Relaxed surfaces of AcWO4Cl (P21/c)

Miller indices refer to the conventional cell with roughly a = 9.8 Å, b = 6.0 Å, c = 8.2 Å, beta = 90.3°. A slab's termination, or an adsorbate's site, needn't be the most stable one. Unless it was free, the lattice is the bulk crystal's, which may come from another functional.

A (100) slab (8 Ac, 8 Cl, 32 O and 8 W atoms), relaxed in r2SCAN:
56
Lattice="5.9486 0 0 0 8.1831 0 0 0 36.0239" pbc="T T F"
Cl 1.554 3.098 8.068
Cl 1.42 7.189 8.068
Ac 1.243 1.056 10.19
Ac 1.731 5.147 10.19
O -0.001 3.375 10.779
O 2.975 7.466 10.779
O 2.891 2.928 10.875
O 0.083 7.02 10.875
O 4.821 1.08 11.505
O 4.102 5.171 11.505
W 4.495 2.833 11.695
W 4.428 6.925 11.695
O 1.532 1.113 12.748
O 1.442 5.204 12.748
O 4.519 3.125 13.431
O 4.404 7.216 13.431
W 1.519 1.415 14.481
W 1.456 5.507 14.481
O 1.807 3.173 14.593
O 1.167 7.265 14.593
O 5.863 1.295 15.323
O 3.059 5.386 15.323
O 3.019 0.929 15.369
O 5.904 5.02 15.369
Ac 4.211 3.193 15.966
Ac 4.712 7.284 15.966
Cl 1.513 3.155 17.74
Cl 1.461 7.247 17.74
Cl 4.488 1.14 18.284
Cl 4.435 5.231 18.284
Ac 1.236 1.102 20.058
Ac 1.738 5.194 20.058
O 2.889 3.001 20.701
O 0.045 3.366 20.655
O 0.085 7.092 20.701
O 2.929 7.458 20.655
O 4.781 1.122 21.431
O 4.141 5.213 21.431
W 4.493 2.88 21.543
W 4.43 6.971 21.543
O 1.545 1.17 22.593
O 1.429 5.262 22.593
O 4.507 3.183 23.276
O 4.416 7.274 23.276
W 1.52 1.462 24.329
W 1.454 5.554 24.329
O 1.846 3.215 24.519
O 1.128 7.307 24.519
O 5.866 1.367 25.149
O 3.057 5.459 25.149
O 2.974 0.92 25.245
O 0.001 5.012 25.245
Ac 4.218 3.24 25.834
Ac 4.705 7.331 25.834
Cl 4.528 1.197 27.956
Cl 4.394 5.289 27.956
